Relaxed point defects in InVO4 (Cmcm)

Each is one defect in a periodic cell, named by the atoms that it adds and removes. Nearby atoms may have rearranged, and its site needn't be the most stable one. Unless it was free, the lattice is the bulk crystal's, which may come from another functional.

One O vacancy (In12O47V12, charge +2), loosely relaxed in r2SCAN:
71
Lattice="8.6173 -4.2617 0 0 8.5233 6.6446 0 -8.5233 6.6446" pbc="T T T"
O 7.255 -4.416 1.603
V 2.871 -1.153 1.632
O 4.372 -0.189 1.639
O 1.367 -0.143 1.583
O 0.019 2.141 2.848
O 5.754 -6.361 3.029
O 2.842 -2.101 2.998
In 2.841 -4.243 3.317
In 0.009 -0.06 3.302
In 5.687 -0.005 3.337
O 5.767 -2.118 3.533
O 0.012 -2.155 3.553
O 2.92 2.172 3.593
O 4.287 -4.072 4.917
O 7.251 -4.03 4.932
V 5.762 -3.065 4.917
O 7.13 0.083 4.927
O 1.383 0.242 4.931
O 1.507 4.352 4.917
O 4.285 -8.252 5.008
O 7.134 -8.3 5.002
V 8.615 -7.311 4.97
O 1.468 -4.048 5.024
O 4.339 0.207 5.001
V 2.875 1.211 4.969
V 0.005 5.282 4.966
V 2.776 -7.304 5.062
O 8.61 -6.322 6.31
O 5.723 -2.123 6.291
O 2.87 2.148 6.347
O 2.646 -6.315 6.437
O 6.016 -10.572 6.481
O 0.015 6.03 6.481
In 5.688 -8.459 6.605
In 2.977 -4.197 6.599
In 0.014 0.05 6.629
In 8.597 3.813 6.605
In 5.738 -0.013 6.656
In 2.837 4.254 6.667
O 5.743 -6.37 6.904
O 2.857 -2.125 6.937
O 8.6 -2.112 6.941
O 5.771 2.123 6.945
O 2.859 6.401 6.919
V 0.027 -5.394 8.205
O 7.249 -8.695 8.286
V 5.76 -5.441 8.295
O 4.267 -4.452 8.305
O 7.226 -4.459 8.3
O 1.421 -4.448 8.301
V 2.859 -1.183 8.322
V 8.595 -1.178 8.328
O 1.385 -0.199 8.318
O 4.336 -0.199 8.326
O 7.105 -0.212 8.331
V 5.738 3.102 8.297
O 1.465 4.067 8.327
O 4.256 4.067 8.31
O 5.786 -6.431 9.641
O 2.856 -2.162 9.681
O 8.597 -2.149 9.689
In 8.611 -4.26 9.963
In 3.004 -4.242 10.02
In 5.715 0.039 9.979
O 2.778 2.157 10.339
O 8.611 -6.365 10.395
O 5.774 -2.076 10.394
O 7.259 -4.091 11.687
O 4.325 -3.974 11.747
O 1.333 0.178 11.697
V 5.828 -3.032 11.751

One O vacancy (In12O47V12, charge +1, atomic moments summing to 0.8 μB), loosely relaxed in r2SCAN:
71
Lattice="8.6173 -4.2617 0 0 8.5233 6.6446 0 -8.5233 6.6446" pbc="T T T"
O 7.236 -4.44 1.621
V 2.862 -1.177 1.633
O 1.369 -0.173 1.61
O 4.335 -0.187 1.64
O 0.009 2.085 2.947
O 5.749 -6.385 3.026
O 2.853 -2.125 3.004
In 2.858 -4.252 3.318
In 0.001 -0.032 3.316
In 5.701 0 3.317
O 0.005 -2.138 3.582
O 5.746 -2.118 3.573
O 2.903 2.159 3.609
O 4.279 -4.066 4.947
V 5.755 -3.071 4.946
O 7.131 0.131 4.942
O 1.493 4.396 4.937
O 4.318 -8.292 4.989
O 7.14 -8.318 4.994
V 2.833 -7.316 5.025
O 1.475 -4.059 5.003
O 7.234 -4.053 4.96
V 0.002 -3.065 4.976
O 1.391 0.214 4.959
O 4.342 0.199 4.989
V 2.872 1.197 4.977
V 0.002 5.348 4.965
O 0 -2.094 6.333
O 5.738 -2.126 6.324
O 5.842 -10.602 6.415
O 2.789 -6.342 6.39
O 2.87 2.139 6.356
O 0.003 6.176 6.428
In 5.71 -8.476 6.626
In 2.936 -4.214 6.625
In 0.011 0.022 6.637
In 5.742 -0.015 6.643
In 8.604 3.974 6.626
In 2.851 4.249 6.648
O 5.743 -6.376 6.913
O 2.873 -2.12 6.936
O 8.609 -2.13 6.941
O 5.754 2.114 6.934
O 2.861 6.383 6.915
O 7.139 -8.696 8.289
V 5.763 -5.44 8.3
O 7.238 -4.46 8.308
O 1.507 -4.44 8.297
O 4.294 -4.437 8.302
V 2.871 -1.176 8.317
V 8.607 -1.182 8.317
O 1.393 -0.191 8.318
O 4.349 -0.192 8.315
O 7.125 -0.205 8.314
V 5.737 3.082 8.294
O 1.471 4.065 8.314
O 4.261 4.06 8.302
V 0.014 -5.33 8.369
O 5.76 -6.411 9.659
O 2.874 -2.141 9.684
O 8.608 -2.141 9.689
In 2.948 -4.25 9.977
In 0.001 0.009 9.971
In 5.735 0.017 9.971
O 8.616 -6.366 10.33
O 5.759 -2.099 10.323
O 2.828 2.15 10.297
O 7.256 -4.053 11.682
O 4.297 -4.026 11.68
V 5.776 -3.05 11.692
O 1.351 0.209 11.688

One V vacancy (In12O48V11, charge -5), loosely relaxed in r2SCAN:
71
Lattice="8.6173 -4.2617 0 0 8.5233 6.6446 0 -8.5233 6.6446" pbc="T T T"
O 7.226 -4.377 1.657
V 2.853 -1.155 1.663
O 4.349 -0.29 1.663
O 1.429 -0.099 1.666
O 5.791 -6.374 3.018
O 2.839 -2.148 3.031
In 6.07 -0.208 3.285
In 0.029 0.43 3.34
In 2.95 -4.233 3.353
O 2.852 1.986 3.62
O 5.586 -2.285 3.738
O 0.005 -1.807 3.657
O 8.531 -1.942 3.796
O 7.172 -8.201 4.837
O 1.45 -3.944 4.841
V 2.954 -7.409 4.934
V 0.004 -2.925 4.899
O 4.447 -8.378 5.005
O 4.443 0.144 4.955
V 2.953 1.115 5.032
O 7.08 -4.173 5.125
O 1.51 0.119 5.14
O 7.174 0.323 5.131
O 1.453 4.578 5.123
V 0.007 5.599 5.067
O 4.154 -4.129 5.168
V 5.65 -3.159 5.157
O 8.591 -10.464 6.155
O 0.008 6.718 6.308
O 2.866 -6.546 6.352
O 0.009 -2.12 6.367
O 2.993 2.17 6.357
O 5.748 -2.11 6.477
In 0.038 -8.089 6.632
In 2.948 4.293 6.616
In 6.051 -8.712 6.682
In 2.526 -4.442 6.708
In 8.58 -4.279 6.655
In 5.738 0.011 6.657
O 5.742 -6.521 6.937
O 2.895 -2.178 6.949
O 5.792 2.147 6.946
O 2.839 6.379 6.936
O 0.026 2.107 6.956
O 7.176 -8.859 8.296
V 5.7 -5.566 8.309
O 4.217 -4.64 8.308
O 7.184 -4.5 8.31
O 1.373 -4.322 8.313
V 2.868 -1.226 8.305
O 1.381 -0.226 8.306
O 4.345 -0.177 8.305
O 7.185 -0.161 8.305
V 0.038 3.086 8.304
V 5.815 3.131 8.304
O 1.535 4.037 8.306
O 4.309 4.101 8.305
O 5.743 -6.531 9.674
O 2.903 -2.173 9.665
O 0.029 2.107 9.652
In 2.543 -4.427 9.906
In 5.741 0.014 9.95
In 8.586 -4.277 9.96
O 5.757 -2.109 10.138
O 0.008 -2.12 10.245
O 2.991 2.17 10.254
O 7.089 -4.165 11.491
O 4.161 -4.123 11.45
V 5.659 -3.154 11.458
O 1.519 0.111 11.471
O 5.602 -2.273 12.873

One In vacancy (In11O48V12, charge -3), loosely relaxed in r2SCAN:
71
Lattice="8.6173 -4.2617 0 0 8.5233 6.6446 0 -8.5233 6.6446" pbc="T T T"
V 2.879 -1.194 1.699
O 4.385 -0.215 1.673
O 7.073 -4.427 1.793
O 1.546 -0.167 1.817
O 5.724 -6.442 3.032
O 8.612 -2.128 3.02
O 2.902 -2.18 3.076
In 8.609 -4.217 3.199
In 2.898 -4.264 3.312
In 5.755 -0.002 3.311
O 8.615 -6.344 3.624
O 5.731 -2.125 3.627
O 2.891 2.139 3.595
O 4.389 -8.301 4.998
O 7.161 -8.305 4.968
V 2.879 -7.329 4.975
O 4.288 -4.068 5.01
O 7.231 -4.052 4.982
O 1.485 -4.039 4.965
V 0.009 -3.056 4.975
V 5.758 -3.073 4.998
O 7.105 0.139 4.965
O 1.378 0.213 4.971
O 4.325 0.187 4.974
V 8.612 1.137 4.996
V 2.857 1.186 4.967
O 1.487 4.393 4.975
O 5.789 -10.637 6.332
O 2.863 2.147 6.334
O 2.843 -6.373 6.374
O 0.007 -2.112 6.361
O 5.75 -2.105 6.365
O 8.614 1.961 6.375
In 5.755 -8.556 6.65
In 0.001 0.002 6.639
In 5.759 0.035 6.629
In 2.865 4.296 6.631
In 2.86 -4.295 6.65
O 5.756 -6.407 6.945
O 0.008 -6.217 6.905
O 2.871 -2.155 6.913
O 8.613 -2.146 6.917
O 5.776 2.112 6.907
O 2.834 6.377 6.948
O 7.133 -8.651 8.306
V 0.008 -5.396 8.285
V 5.762 -5.445 8.312
O 7.241 -4.473 8.306
O 1.515 -4.397 8.315
O 4.295 -4.446 8.306
V 2.863 -1.186 8.28
V 8.61 -1.203 8.304
O 1.389 -0.208 8.295
O 4.332 -0.192 8.269
O 7.134 -0.22 8.314
V 5.74 3.069 8.306
O 1.458 4.046 8.312
O 4.23 4.041 8.282
O 5.73 -6.398 9.684
O 2.889 -2.133 9.652
O 0.004 2.083 9.654
In 2.866 -4.257 9.969
In 5.721 0.004 9.967
In 0.012 -0.043 10.078
O 5.718 -2.079 10.205
O 2.896 2.183 10.249
O 0.008 -2.132 10.259
O 7.076 -4.094 11.461
O 1.546 0.167 11.486
O 4.236 -4.045 11.607
V 5.743 -3.067 11.581

One In vacancy (In11O48V12, charge -2, atomic moments summing to 0.8 μB), loosely relaxed in r2SCAN:
71
Lattice="8.6173 -4.2617 0 0 8.5233 6.6446 0 -8.5233 6.6446" pbc="T T T"
V 2.888 -1.188 1.683
O 4.385 -0.213 1.664
O 7.089 -4.416 1.789
O 1.547 -0.167 1.806
O 5.726 -6.429 3.023
O 2.912 -2.179 3.044
O 0 2.132 3.002
In 8.612 -4.22 3.222
In 2.899 -4.272 3.311
In 5.757 -0.002 3.32
O 0.004 -2.083 3.615
O 5.738 -2.121 3.625
O 2.889 2.145 3.603
O 4.38 -8.304 5.007
O 7.155 -8.304 4.965
V 2.865 -7.338 4.981
O 4.286 -4.073 5.001
O 7.233 -4.051 4.98
O 1.488 -4.035 4.959
V 0.009 -3.055 4.968
V 5.758 -3.076 4.994
O 7.12 0.15 4.977
O 1.384 0.211 4.97
O 4.334 0.188 4.975
V 2.864 1.183 4.969
O 1.485 4.399 4.972
V 0 5.404 5.009
O 2.875 2.135 6.345
O 5.799 -10.641 6.37
O 2.791 -6.375 6.382
O 0.004 -2.112 6.353
O 5.749 -2.113 6.363
O 0.024 6.234 6.407
In 5.766 -8.527 6.644
In 2.863 -4.279 6.641
In 0.002 0.002 6.638
In 5.756 0.019 6.637
In 2.854 4.267 6.636
O 8.597 -10.493 6.873
O 5.744 -6.394 6.934
O 2.871 -2.147 6.916
O 8.616 -2.146 6.925
O 5.826 2.114 6.9
O 2.825 6.38 6.909
O 7.136 -8.657 8.307
V 0.002 -5.401 8.272
V 5.756 -5.442 8.309
O 7.237 -4.471 8.309
O 1.5 -4.409 8.303
O 4.286 -4.446 8.304
V 2.863 -1.183 8.284
V 8.61 -1.204 8.311
O 1.387 -0.208 8.298
O 4.334 -0.186 8.277
O 7.131 -0.224 8.319
V 5.755 3.079 8.3
O 1.463 4.045 8.315
O 4.24 4.043 8.272
O 5.732 -6.403 9.676
O 8.616 -2.178 9.663
O 2.882 -2.137 9.653
In 2.865 -4.257 9.961
In 5.72 0.013 9.968
In 0.009 -0.041 10.056
O 5.707 -2.08 10.236
O 0.002 -2.131 10.278
O 2.894 2.169 10.258
O 7.075 -4.093 11.472
O 1.53 0.156 11.491
O 4.237 -4.046 11.616
V 5.734 -3.072 11.596

One interstitial O atom (In12O49V12, charge -2), loosely relaxed in r2SCAN:
73
Lattice="8.6173 -4.2617 0 0 8.5233 6.6446 0 -8.5233 6.6446" pbc="T T T"
O 7.257 -4.484 1.661
V 2.825 -1.401 1.664
O 4.443 -0.942 1.676
O 1.478 -0.168 1.662
O 5.766 -6.43 3.027
O 0.015 2.124 3.025
O 2.656 -2.302 3.075
In 5.68 0.268 3.244
In 2.879 -4.353 3.332
In 0.068 0.007 3.306
O 8.595 -6.371 3.638
O 5.773 -1.945 3.735
O 2.858 2.165 3.711
V 2.856 -7.362 4.923
O 4.278 -4.028 4.946
O 7.253 -3.993 4.903
O 4.344 -8.314 4.974
O 7.13 -8.296 5.011
O 1.466 -4.139 4.987
V 0.018 -3.102 4.987
V 5.763 -3.023 4.985
O 1.39 0.17 5.027
O 4.345 0.21 4.989
O 7.132 0.228 4.958
V 2.857 1.162 5.041
O 1.468 4.382 4.98
V 0.02 5.419 4.982
O 5.767 -10.472 6.238
O 2.853 -6.354 6.248
O 8.602 2.15 6.332
O 0.122 -2.172 6.366
O 5.763 -2.144 6.419
O 2.892 2.071 6.449
In 2.919 -4.25 6.643
In 5.767 -0.03 6.628
In 2.879 4.175 6.635
In 0.069 -8.518 6.66
In 5.684 -8.263 6.714
O 6.079 -6.029 6.686
In 8.507 -4.331 6.653
O 0.011 -6.402 6.941
O 2.891 -2.131 6.929
O 0.009 2.08 6.923
O 5.767 2.093 6.942
O 2.674 6.229 6.89
O 7.194 -8.675 8.302
O 4.796 -7.177 8.289
V 5.701 -5.514 8.298
V 0.009 -5.429 8.305
O 1.512 -4.47 8.304
O 4.273 -4.411 8.306
O 7.241 -4.399 8.307
V 2.878 -1.177 8.305
O 1.401 -0.224 8.306
O 4.363 -0.188 8.305
O 7.16 -0.217 8.307
V 0.002 3.015 8.305
V 5.777 3.057 8.307
O 1.488 3.965 8.305
O 4.301 4.042 8.307
O 2.892 -2.134 9.68
O 0.012 2.076 9.685
O 6.088 -6.054 9.908
In 2.917 -4.253 9.966
In 8.507 -4.335 9.958
In 5.766 -0.028 9.981
O 0.126 -2.176 10.247
O 5.765 -2.142 10.196
O 2.892 2.067 10.157
V 5.762 -3.022 11.628
O 1.389 0.168 11.583
O 4.279 -4.028 11.662
O 7.251 -3.994 11.707

One interstitial O atom (In12O49V12, charge -1, atomic moments summing to 0.9 μB), loosely relaxed in r2SCAN:
73
Lattice="8.6173 -4.2617 0 0 8.5233 6.6446 0 -8.5233 6.6446" pbc="T T T"
O 4.412 -0.467 1.547
V 2.88 -1.283 1.616
O 1.45 -0.194 1.645
O 7.261 -4.475 1.657
O 5.781 -6.441 3.01
O 2.855 -2.193 3.021
O 8.598 -2.151 3.003
In 2.885 -4.289 3.312
In 0.052 -0.002 3.314
In 5.751 0.174 3.285
O 0.024 -2.123 3.592
O 5.745 -1.99 3.642
O 2.643 2.208 3.835
O 7.151 -8.357 4.925
O 4.346 -8.343 4.945
V 2.868 -7.353 4.939
O 4.282 -4.027 4.947
O 7.221 -4.027 4.918
V 0.008 -3.102 4.947
O 1.484 -4.093 4.971
V 5.754 -3.019 4.951
O 1.373 0.119 5.044
O 7.175 0.21 4.971
O 4.349 0.253 4.977
O 1.513 4.41 5.016
V 0.066 5.42 5.013
V 2.818 1.151 5.095
O 5.758 -10.624 6.303
O 2.877 -6.379 6.301
O 8.604 -6.431 6.328
O 5.76 -2.112 6.356
O 0.026 6.41 6.363
O 2.873 2.038 6.519
In 0.053 -8.519 6.639
In 5.767 -8.485 6.604
In 2.903 -4.256 6.624
In 8.528 -4.306 6.649
In 5.76 0.002 6.612
In 2.899 4.162 6.647
O 5.821 -6.357 6.81
O 0.009 -6.398 6.92
O 2.842 -2.137 6.903
O 0.01 2.095 6.908
O 5.772 2.12 6.922
O 2.815 6.269 6.901
O 7.164 -8.691 8.274
V 5.653 -5.53 8.283
V 0.004 -5.44 8.29
O 1.511 -4.492 8.297
O 7.181 -4.45 8.263
O 4.311 -4.322 8.252
V 2.859 -1.191 8.282
O 1.373 -0.238 8.296
O 4.343 -0.199 8.269
O 7.147 -0.229 8.285
V 0.002 3.027 8.294
V 5.784 3.062 8.302
O 1.484 4.008 8.313
O 4.307 4.049 8.309
O 4.614 -6.723 9.092
O 8.602 -2.208 9.646
O 2.9 -2.149 9.653
O 6.439 -6.176 9.82
In 8.513 -4.355 9.927
In 2.919 -4.267 9.944
In 5.734 -0.046 9.928
O 5.75 -2.162 10.226
O 2.897 2.122 10.21
O 0.214 -2.179 10.277
O 4.297 -4.115 11.628
V 5.761 -3.096 11.614
O 1.388 0.2 11.576
O 7.25 -4.052 11.663

One interstitial V atom (In12O48V13, charge +5), loosely relaxed in r2SCAN:
73
Lattice="8.6173 -4.2617 0 0 8.5233 6.6446 0 -8.5233 6.6446" pbc="T T T"
O 1.405 -0.214 1.626
O 7.245 -4.381 1.719
V 2.864 -1.236 1.67
O 4.343 -0.237 1.674
O 5.747 -6.449 2.978
O 2.817 -2.201 3.044
In 2.764 -4.302 3.288
In 0.091 -0.156 3.267
In 5.596 0.169 3.308
O 8.429 -2.092 3.398
O 2.885 2.187 3.537
O 8.526 -6.476 3.577
O 5.82 -2.01 3.756
V 7.051 -2.186 4.825
O 1.326 -4.201 4.921
O 1.42 0.177 4.922
V 2.851 1.239 4.93
V 2.907 -7.536 4.984
V 8.533 -7.352 4.992
O 7.288 -3.877 4.952
O 7.167 -0.079 4.97
O 4.362 0.276 5.022
O 1.514 4.496 4.977
V 0.012 5.383 4.972
O 7.086 -8.335 5.055
O 3.995 -4.052 5.307
O 0.042 -2.106 6.342
O 8.539 2.06 6.336
O 2.797 2.163 6.306
O 5.797 -10.702 6.378
O 5.755 -2.048 6.354
O 3.017 -6.805 6.529
In 5.654 -8.623 6.634
In 2.091 -5.027 6.612
V 4.403 -3.096 6.591
O 8.409 -2.096 6.585
In 0.101 -0.012 6.621
In 5.736 0.265 6.662
In 8.593 4.197 6.655
In 2.944 4.275 6.65
O 5.807 -6.491 6.942
O 2.97 -2.162 6.886
O 5.736 2.32 6.892
O 2.873 6.377 6.923
O 0.147 -6.375 7.175
O 4.329 -4.258 8.016
V 8.565 -1.212 8.099
V 5.803 -5.448 8.216
O 7.266 -4.501 8.213
O 7.133 -0.188 8.228
O 1.431 3.978 8.204
V 2.879 -1.092 8.346
O 1.422 -0.163 8.331
O 4.339 -0.178 8.301
O 7.105 -8.758 8.384
V 5.746 3.155 8.356
O 4.237 4.087 8.391
O 1.386 -4.428 8.49
V 8.524 -9.699 8.555
O 8.573 -2.243 9.39
O 2.917 -2.099 9.644
O 5.696 -6.261 9.666
In 8.568 -4.309 9.984
In 2.935 -4.22 10.002
In 5.836 -0.036 9.96
O 5.803 -2.152 10.233
O 8.55 -6.449 10.251
O 2.877 2.166 10.45
O 4.341 0.004 11.521
O 4.298 -4.073 11.605
O 7.258 -4.071 11.644
V 5.782 -3.09 11.621
O 1.364 0.126 11.609

One interstitial V atom (In12O48V13, charge +4, atomic moments summing to 0.9 μB), loosely relaxed in r2SCAN:
73
Lattice="8.6173 -4.2617 0 0 8.5233 6.6446 0 -8.5233 6.6446" pbc="T T T"
O 7.231 -4.395 1.696
V 2.848 -1.229 1.683
O 1.376 -0.229 1.665
O 4.32 -0.217 1.661
O 5.745 -6.444 2.989
O 2.841 -2.199 3.055
In 2.784 -4.301 3.286
O 8.468 -2.09 3.325
In 0.039 -0.137 3.315
In 5.588 0.134 3.308
O 8.551 -6.491 3.563
O 2.896 2.197 3.552
O 5.819 -1.956 3.725
V 7.051 -2.147 4.82
O 1.311 -4.228 4.878
O 1.487 0.154 4.937
V 2.865 1.248 4.949
O 7.071 -8.338 5.04
V 2.901 -7.532 4.974
V 8.529 -7.365 4.972
O 7.369 -3.942 4.962
O 7.167 -0.002 5.007
O 4.372 0.285 5.035
O 1.497 4.499 4.98
V 0.001 5.41 4.979
O 3.986 -4.109 5.337
O 0.061 -2.15 6.338
O 8.558 2.093 6.343
O 2.807 2.169 6.333
O 5.786 -10.692 6.368
O 5.752 -2.12 6.378
O 2.98 -6.8 6.514
In 5.658 -8.612 6.64
In 2.072 -5.011 6.585
V 4.409 -3.133 6.614
O 8.458 -2.084 6.635
In 0.071 -0.029 6.58
In 2.922 4.274 6.648
In 5.741 0.245 6.662
In 8.596 4.219 6.664
O 5.794 -6.482 6.939
O 2.972 -2.174 6.89
O 5.73 2.302 6.901
O 2.862 6.379 6.939
O 0.127 -6.358 7.118
O 4.372 -4.247 8.06
V 8.573 -1.209 8.123
V 5.814 -5.459 8.234
O 7.27 -4.509 8.224
O 7.122 -0.196 8.238
O 1.429 4.005 8.221
V 2.868 -1.101 8.331
O 1.409 -0.178 8.295
O 4.324 -0.173 8.297
O 7.112 -8.725 8.369
V 5.742 3.148 8.354
O 4.233 4.083 8.377
V 8.52 -9.698 8.523
O 1.407 -4.435 8.466
O 8.589 -2.23 9.431
O 2.896 -2.091 9.648
O 5.714 -6.291 9.675
In 8.575 -4.3 9.974
In 2.905 -4.218 10.005
In 5.819 -0.031 9.954
O 8.561 -6.429 10.246
O 5.791 -2.151 10.228
O 2.881 2.152 10.418
O 4.34 0.012 11.529
O 4.285 -4.06 11.603
O 7.257 -4.062 11.64
V 5.775 -3.088 11.616
O 1.369 0.12 11.597

One interstitial In atom (In13O48V12, charge +3), loosely relaxed in r2SCAN:
73
Lattice="8.6173 -4.2617 0 0 8.5233 6.6446 0 -8.5233 6.6446" pbc="T T T"
O 7.279 -4.49 1.661
V 2.916 -1.253 1.66
O 1.551 -0.023 1.661
O 4.297 -0.034 1.658
O 5.781 -6.42 3.036
O 2.918 -2.176 3.022
O 0.032 2.073 3.014
In 2.909 -4.339 3.298
In 8.584 -4.308 3.338
In 5.849 -0.038 3.361
O 0.08 -2.137 3.554
O 5.776 -2.128 3.562
O 2.923 2.213 3.655
V 2.915 -7.387 4.929
O 1.522 -4.083 4.948
O 4.306 -4.085 4.939
V 0.052 -3.077 4.939
V 5.775 -3.078 4.949
O 4.372 -8.35 4.988
O 7.196 -8.33 4.954
O 7.25 -4.066 4.994
O 1.456 0.176 4.952
O 4.376 0.173 4.974
O 7.195 0.193 5.01
V 2.917 1.134 5.035
O 1.521 4.439 5.019
V 0.052 5.446 5.027
O 2.924 -6.308 6.308
O 0.06 -2.116 6.308
O 5.735 -2.13 6.32
O 5.775 -10.647 6.403
O 2.907 2.028 6.42
O 0.078 6.386 6.413
In 5.85 -8.557 6.602
In 2.917 -4.09 6.558
In 0.04 0.004 6.636
In 8.583 4.215 6.627
In 5.808 -0.013 6.662
In 2.907 4.181 6.672
O 5.789 -6.452 6.945
O 2.903 -2.055 6.922
O 0.03 2.105 6.927
O 5.78 2.105 6.929
O 2.912 6.344 6.945
O 0.034 -6.451 6.951
V 8.611 -9.744 8.304
O 7.179 -8.716 8.304
In 2.94 -6.755 8.304
V 5.844 -5.482 8.302
O 1.648 -4.722 8.305
O 4.185 -4.72 8.306
O 7.253 -4.456 8.305
V 2.908 -1.105 8.305
O 1.42 -0.157 8.308
O 4.386 -0.153 8.306
O 7.183 -0.22 8.306
V 0.035 3.048 8.307
V 5.781 3.048 8.306
O 1.522 4.034 8.309
O 4.305 4.042 8.307
O 5.791 -6.459 9.653
O 2.907 -2.063 9.682
O 0.025 2.103 9.685
In 0.036 0.003 9.975
In 5.807 -0.015 9.95
In 2.917 -4.095 10.055
O 2.907 2.031 10.189
O 0.061 -2.115 10.305
O 5.732 -2.131 10.291
O 7.247 -4.066 11.616
O 4.305 -4.086 11.675
V 5.772 -3.077 11.663
O 1.454 0.18 11.657

One interstitial In atom (In13O48V12, charge +1), loosely relaxed in r2SCAN:
73
Lattice="8.6173 -4.2617 0 0 8.5233 6.6446 0 -8.5233 6.6446" pbc="T T T"
O 7.24 -4.404 1.659
V 2.858 -1.214 1.659
O 1.401 -0.202 1.66
O 4.34 -0.247 1.66
O 5.745 -6.282 3.046
O 2.842 -2.157 3.04
O 0.033 2.122 3.034
In 2.862 -4.264 3.327
In 5.746 -0.141 3.316
In 0.025 0.002 3.316
O 5.746 -2.273 3.378
O 8.596 -6.377 3.637
O 2.87 2.142 3.591
V 5.748 -3.095 4.833
O 4.339 -8.329 5.003
O 7.15 -8.328 5.009
V 2.87 -7.333 4.997
O 1.476 -4.063 4.985
O 4.273 -4.064 4.984
O 7.221 -4.068 4.97
V 0.002 -3.071 5.007
O 1.397 0.202 4.983
O 4.339 0.193 4.959
O 7.149 0.194 4.956
V 2.872 1.191 4.964
O 1.475 4.461 4.973
V 0 5.452 4.954
O 5.753 -1.961 6.091
O 2.881 2.145 6.34
O 8.597 2.145 6.325
O 2.867 -6.382 6.371
O 0.022 -2.12 6.385
O 5.745 -10.794 6.582
In 5.746 -8.663 6.648
In 0.025 -8.523 6.647
In 2.862 -4.274 6.634
In 0.002 -0.014 6.624
In 5.744 0.172 6.596
In 2.863 4.26 6.633
O 5.749 -6.558 6.878
O 0.03 -6.403 6.929
O 5.745 2.239 6.919
O 2.842 6.366 6.922
O 2.919 -2.133 6.958
O 8.565 -2.149 6.953
O 7.164 -8.754 8.304
V 5.748 -5.699 8.302
V 0.031 -5.453 8.303
O 4.352 -4.524 8.303
O 7.142 -4.521 8.303
O 1.512 -4.445 8.303
In 5.735 -2.636 8.302
V 8.614 -1.161 8.304
V 2.857 -1.142 8.304
O 1.366 -0.186 8.304
O 4.362 -0.158 8.306
O 7.115 -0.166 8.307
V 5.745 3.181 8.304
O 1.471 4.054 8.303
O 4.245 4.114 8.304
O 5.747 -6.56 9.725
O 2.921 -2.133 9.65
O 8.565 -2.149 9.656
In 2.861 -4.273 9.971
In 0.001 -0.014 9.983
In 5.745 0.174 10.014
O 0.018 -2.119 10.221
O 2.881 2.145 10.267
O 5.75 -1.961 10.516
O 4.273 -4.065 11.62
O 7.222 -4.066 11.635
O 1.397 0.199 11.623
V 5.748 -3.095 11.773

One interstitial In atom (In13O48V12, charge +2, atomic moments summing to 0.9 μB), loosely relaxed in r2SCAN:
73
Lattice="8.6173 -4.2617 0 0 8.5233 6.6446 0 -8.5233 6.6446" pbc="T T T"
In 0.033 -0.007 0.007
O 7.229 -4.41 1.66
V 2.87 -1.21 1.66
O 1.401 -0.211 1.661
O 4.349 -0.233 1.659
O 5.747 -6.315 3.039
O 2.859 -2.154 3.04
O 0.004 2.108 3.035
In 2.868 -4.254 3.327
In 0.032 -0.005 3.312
In 5.742 -0.029 3.307
O 5.74 -2.186 3.543
O 8.588 -6.382 3.644
O 2.883 2.126 3.586
V 5.747 -3.098 4.919
V 0.004 5.446 4.95
O 4.33 -8.351 4.988
O 7.158 -8.352 5.002
V 2.868 -7.337 4.992
O 1.484 -4.06 4.985
O 4.289 -4.062 4.992
O 7.204 -4.065 4.97
V 0.004 -3.077 5.012
O 1.389 0.202 4.989
O 4.33 0.17 4.974
O 7.158 0.169 4.961
V 2.868 1.186 4.97
O 1.485 4.464 4.973
O 5.755 -2.037 6.305
O 8.588 2.139 6.319
O 2.896 2.152 6.337
O 5.74 -10.71 6.418
O 2.883 -6.397 6.377
O -0.001 -2.126 6.394
In 2.846 -4.302 6.645
In 0.002 -0.028 6.631
In 5.749 0.166 6.568
In 2.868 4.27 6.634
In 5.741 -8.553 6.656
O 5.744 -6.454 6.823
O 0.004 -6.416 6.928
O 2.868 -2.168 6.949
O 0.017 2.093 6.943
O 5.748 2.207 6.927
O 2.859 6.37 6.923
O 7.146 -8.748 8.304
V 5.744 -5.642 8.303
V 0.003 -5.469 8.304
O 1.501 -4.486 8.303
O 4.382 -4.265 8.302
O 7.108 -4.263 8.303
In 5.736 -2.581 8.303
V 2.827 -1.199 8.303
O 4.458 -0.409 8.303
O 7.027 -0.417 8.303
O 1.376 -0.194 8.304
V 0.046 3.061 8.302
V 5.748 3.162 8.305
O 1.468 4.083 8.303
O 4.261 4.114 8.304
O 2.868 -2.17 9.656
O 0.017 2.092 9.66
O 5.743 -6.454 9.783
In 2.849 -4.302 9.96
In 0.002 -0.028 9.976
In 5.75 0.165 10.039
O 8.614 -6.388 10.213
O 5.754 -2.036 10.301
O 2.895 2.152 10.271
O 4.291 -4.063 11.614
O 7.204 -4.066 11.635
O 1.389 0.202 11.618
V 5.748 -3.098 11.686
